Relaxed point defects in ZrHfN2BrI (Pm)

Each is one defect in a periodic cell, named by the atoms that it adds and removes. Nearby atoms may have rearranged, and its site needn't be the most stable one. Unless it was free, the lattice is the bulk crystal's, which may come from another functional.

C in place of one N atom (Br8CHf8I8N15Zr8, charge -1), loosely relaxed in r2SCAN+rVV10:
48
Lattice="7.2926 -8.2 0.0161 -7.2926 -8.2 -0.0161 -7.0495 0 -9.2189" pbc="T T T"
N -11.632 -10.251 -8.977
N -4.347 -10.277 -8.957
N -11.635 -6.147 -8.977
N -4.347 -6.122 -8.958
N -7.922 -14.321 -8.932
N -7.931 -10.25 -8.934
N -7.932 -6.148 -8.933
N -7.923 -2.076 -8.932
Hf -7.936 -12.299 -8.38
Hf -4.338 -12.299 -8.393
Zr -11.648 -8.199 -8.359
Zr -4.302 -8.199 -8.359
Hf -7.937 -4.099 -8.379
Hf -4.338 -4.099 -8.393
Zr -7.923 -8.2 -8.333
Zr -0.682 -8.199 -8.342
Br -6.134 -12.301 -6.338
Br -6.138 -4.108 -6.336
Br -6.164 -8.21 -6.244
Br 1.14 -8.206 -6.24
I -2.501 -12.281 -6.07
I -2.5 -4.081 -6.068
I -9.772 -8.178 -6.013
I -2.472 -8.178 -5.991
I -4.551 -10.257 -3.183
I 2.72 -10.273 -3.163
I -4.548 -6.164 -3.177
I 2.736 -6.139 -3.171
Br -0.87 -14.312 -2.936
Br -0.893 -10.244 -2.916
Br -0.905 -6.158 -2.913
Br -0.864 -2.088 -2.931
Hf 0.892 -14.351 -0.861
Hf 0.913 -10.245 -0.857
Zr 4.574 -10.244 -0.854
Hf 0.911 -6.152 -0.859
Zr 4.576 -6.153 -0.854
Hf 0.893 -2.045 -0.859
Zr -2.72 -10.244 -0.843
Zr -2.72 -6.152 -0.841
N 0.91 -12.298 -0.312
N -6.379 -8.198 -0.335
N 0.907 -8.198 -0.312
C 4.564 -8.199 -0.279
N 0.909 -4.099 -0.31
N -2.726 -12.276 -0.221
N -2.728 -8.199 -0.222
N -2.726 -4.122 -0.22

C in place of one N atom (Br8CHf8I8N15Zr8, charge +1), loosely relaxed in r2SCAN+rVV10:
48
Lattice="7.2926 -8.2 0.0161 -7.2926 -8.2 -0.0161 -7.0495 0 -9.2189" pbc="T T T"
N -8.354 -14.899 -9.204
N -4.347 -6.106 -9.077
N -11.595 -10.265 -8.956
N -4.294 -10.183 -8.967
N -11.658 -6.141 -8.99
N -7.946 -6.149 -8.97
N -7.928 -10.241 -8.881
N -7.891 -2.115 -8.817
Hf -4.351 -12.314 -8.42
Hf -7.994 -12.173 -8.37
Hf -7.967 -4.141 -8.35
Hf -4.352 -4.097 -8.381
Zr -11.575 -8.187 -8.303
Zr -7.924 -8.155 -8.312
Zr -4.31 -8.092 -8.343
Zr -0.479 -8.422 -8.058
Br -6.179 -12.283 -6.351
Br -6.071 -8.035 -6.288
Br -6.145 -4.123 -6.328
I -2.555 -12.355 -6.095
Br 1.306 -8.216 -6.08
I -2.525 -4.198 -6.079
I -9.699 -8.281 -5.979
I -2.513 -8.251 -5.952
I 2.572 -6.258 -3.33
I -4.542 -10.38 -3.168
I 2.783 -10.381 -3.103
I -4.659 -6.342 -3.133
Br -0.868 -14.056 -3.019
Br -0.959 -6.028 -2.951
Br -0.849 -10.081 -2.898
Br -0.833 -1.966 -2.871
Zr 4.404 -5.95 -1.131
Hf 0.81 -14.461 -0.879
Zr -2.731 -10.192 -0.876
Zr -2.748 -6.124 -0.872
Hf 0.85 -6.133 -0.923
Hf 0.933 -10.209 -0.846
Zr 4.652 -10.117 -0.773
Hf 0.931 -2.067 -0.837
N 0.792 -12.391 -0.283
N -2.703 -12.257 -0.283
N 0.916 -8.184 -0.308
C 5.002 -7.902 -0.28
N 0.902 -4.101 -0.306
N -6.339 -8.238 -0.188
N -2.715 -8.181 -0.213
N -2.73 -4.081 -0.245

C in place of one N atom (Br8CHf8I8N15Zr8, charge +3), loosely relaxed in r2SCAN+rVV10:
48
Lattice="7.2926 -8.2 0.0161 -7.2926 -8.2 -0.0161 -7.0495 0 -9.2189" pbc="T T T"
N -4.357 -6.086 -9.094
N -11.592 -10.248 -8.972
N -4.299 -10.197 -8.985
N -11.623 -6.13 -8.997
N -7.94 -6.128 -8.986
N -7.917 -10.205 -8.905
N -7.92 -2.099 -8.871
Hf -4.374 -12.313 -8.357
Zr -4.398 -8.096 -8.376
Hf -4.343 -4.091 -8.363
Hf -7.963 -12.077 -8.311
Zr -11.555 -8.209 -8.279
Zr -7.931 -8.135 -8.312
Hf -7.915 -4.138 -8.326
Zr -0.457 -8.48 -7.994
Br -6.156 -12.14 -6.301
Br -6.081 -7.929 -6.316
Br -6.131 -4.042 -6.32
I -2.534 -12.445 -6.084
I -2.515 -4.34 -6.081
I -2.557 -8.372 -5.982
I -9.691 -8.336 -5.985
Br 1.298 -8.33 -6.046
I 2.582 -6.401 -3.354
I -4.563 -10.528 -3.17
I -4.613 -6.473 -3.159
I 2.785 -10.557 -3.131
Br -0.821 -13.962 -2.968
Br -0.949 -5.913 -2.971
Br -0.849 -10.008 -2.914
Br -0.88 -1.564 -2.81
Zr -2.925 -14.063 -1.228
Hf 0.851 -6.099 -0.958
Hf 0.98 -14.439 -0.904
Zr -2.729 -10.187 -0.902
Hf 0.929 -10.221 -0.89
Zr -2.718 -6.146 -0.895
Hf 0.944 -2.044 -0.857
Zr 4.594 -10.343 -0.806
N 0.912 -8.181 -0.329
N 0.902 -4.077 -0.311
N 0.793 -12.399 -0.235
N -2.673 -12.261 -0.246
N -6.352 -8.193 -0.159
N -2.714 -8.177 -0.223
N -2.732 -4.084 -0.242
C 4.909 -7.755 -0.132
N 5.864 -6.859 -0.012

C in place of one N atom (Br8CHf8I8N15Zr8, atomic moments summing to 0.7 μB), relaxed in r2SCAN+rVV10:
48
Lattice="7.2926 -8.2 0.0161 -7.2926 -8.2 -0.0161 -7.0495 0 -9.2189" pbc="T T T"
N -11.636 -10.25 -8.974
N -4.337 -10.27 -8.955
N -11.636 -6.146 -8.975
N -4.339 -6.129 -8.957
N -7.936 -14.324 -8.926
N -7.941 -10.248 -8.93
N -7.94 -6.146 -8.93
N -7.948 -2.064 -8.934
Hf -7.937 -12.291 -8.367
Hf -4.344 -12.305 -8.378
Hf -7.945 -4.103 -8.371
Hf -4.347 -4.092 -8.38
Zr -11.638 -8.198 -8.344
Zr -7.942 -8.198 -8.311
Zr -4.35 -8.201 -8.332
Zr -0.642 -8.19 -8.308
Br -6.15 -12.3 -6.325
Br -6.151 -4.103 -6.328
Br -6.163 -8.208 -6.231
Br 1.172 -8.201 -6.219
I -2.492 -12.275 -6.069
I -2.494 -4.098 -6.068
I -9.796 -8.187 -6.008
I -2.5 -8.189 -6
I 2.713 -10.257 -3.172
I -4.559 -10.234 -3.174
I -4.561 -6.139 -3.18
I 2.716 -6.124 -3.163
Br -0.874 -14.295 -2.926
Br -0.891 -10.24 -2.917
Br -0.89 -6.168 -2.919
Br -0.873 -2.107 -2.934
Hf 0.896 -14.348 -0.866
Zr 4.564 -10.278 -0.867
Zr -2.722 -10.233 -0.856
Hf 0.898 -10.241 -0.861
Zr -2.725 -6.16 -0.857
Hf 0.896 -6.153 -0.861
Hf 0.892 -2.04 -0.866
Zr 4.572 -6.127 -0.843
N 0.906 -12.295 -0.299
N -6.384 -8.196 -0.321
N 0.901 -8.197 -0.297
C 4.561 -8.202 -0.268
N 0.902 -4.096 -0.299
N -2.731 -12.277 -0.234
N -2.732 -8.198 -0.218
N -2.734 -4.124 -0.237

C in place of one N atom (Br8CHf8I8N15Zr8, charge +2, atomic moments summing to 0.6 μB), loosely relaxed in r2SCAN+rVV10:
48
Lattice="7.2926 -8.2 0.0161 -7.2926 -8.2 -0.0161 -7.0495 0 -9.2189" pbc="T T T"
N -4.351 -6.075 -9.085
N -11.584 -10.247 -8.972
N -4.287 -10.187 -8.979
N -11.641 -6.13 -9.006
N -7.938 -6.13 -8.986
N -7.912 -10.211 -8.885
N -7.897 -2.107 -8.86
Hf -4.359 -12.311 -8.393
Zr -4.312 -8.088 -8.371
Hf -4.338 -4.087 -8.368
Hf -7.974 -12.105 -8.33
Zr -11.554 -8.193 -8.289
Zr -7.906 -8.131 -8.314
Hf -7.926 -4.135 -8.341
Zr -0.462 -8.453 -8.033
Br -6.161 -12.397 -6.33
Br -6.057 -8.118 -6.306
Br -6.132 -4.205 -6.328
I -2.533 -12.252 -6.094
Br 1.318 -8.466 -6.068
I -2.52 -4.067 -6.06
I -9.693 -8.121 -5.983
I -2.504 -8.139 -5.964
I 2.579 -6.406 -3.336
I -4.539 -10.512 -3.168
I 2.787 -10.526 -3.113
I -4.65 -6.457 -3.139
Br -0.843 -13.932 -2.986
Br -0.956 -5.895 -2.962
Br -0.844 -9.983 -2.901
Br -0.844 -1.711 -2.854
Zr -2.902 -14.103 -1.181
Hf 0.893 -14.449 -0.889
Zr -2.719 -10.182 -0.889
Hf 0.939 -10.203 -0.866
Zr -2.727 -6.129 -0.887
Hf 0.864 -6.112 -0.944
Hf 0.95 -2.055 -0.852
Zr 4.63 -10.253 -0.801
N 0.795 -12.387 -0.255
N -2.673 -12.254 -0.251
N 0.928 -8.171 -0.326
N 0.91 -4.077 -0.312
N -6.339 -8.209 -0.162
N -2.704 -8.173 -0.218
C 4.915 -7.85 -0.194
N -2.724 -4.074 -0.246
N 5.883 -6.823 0.001
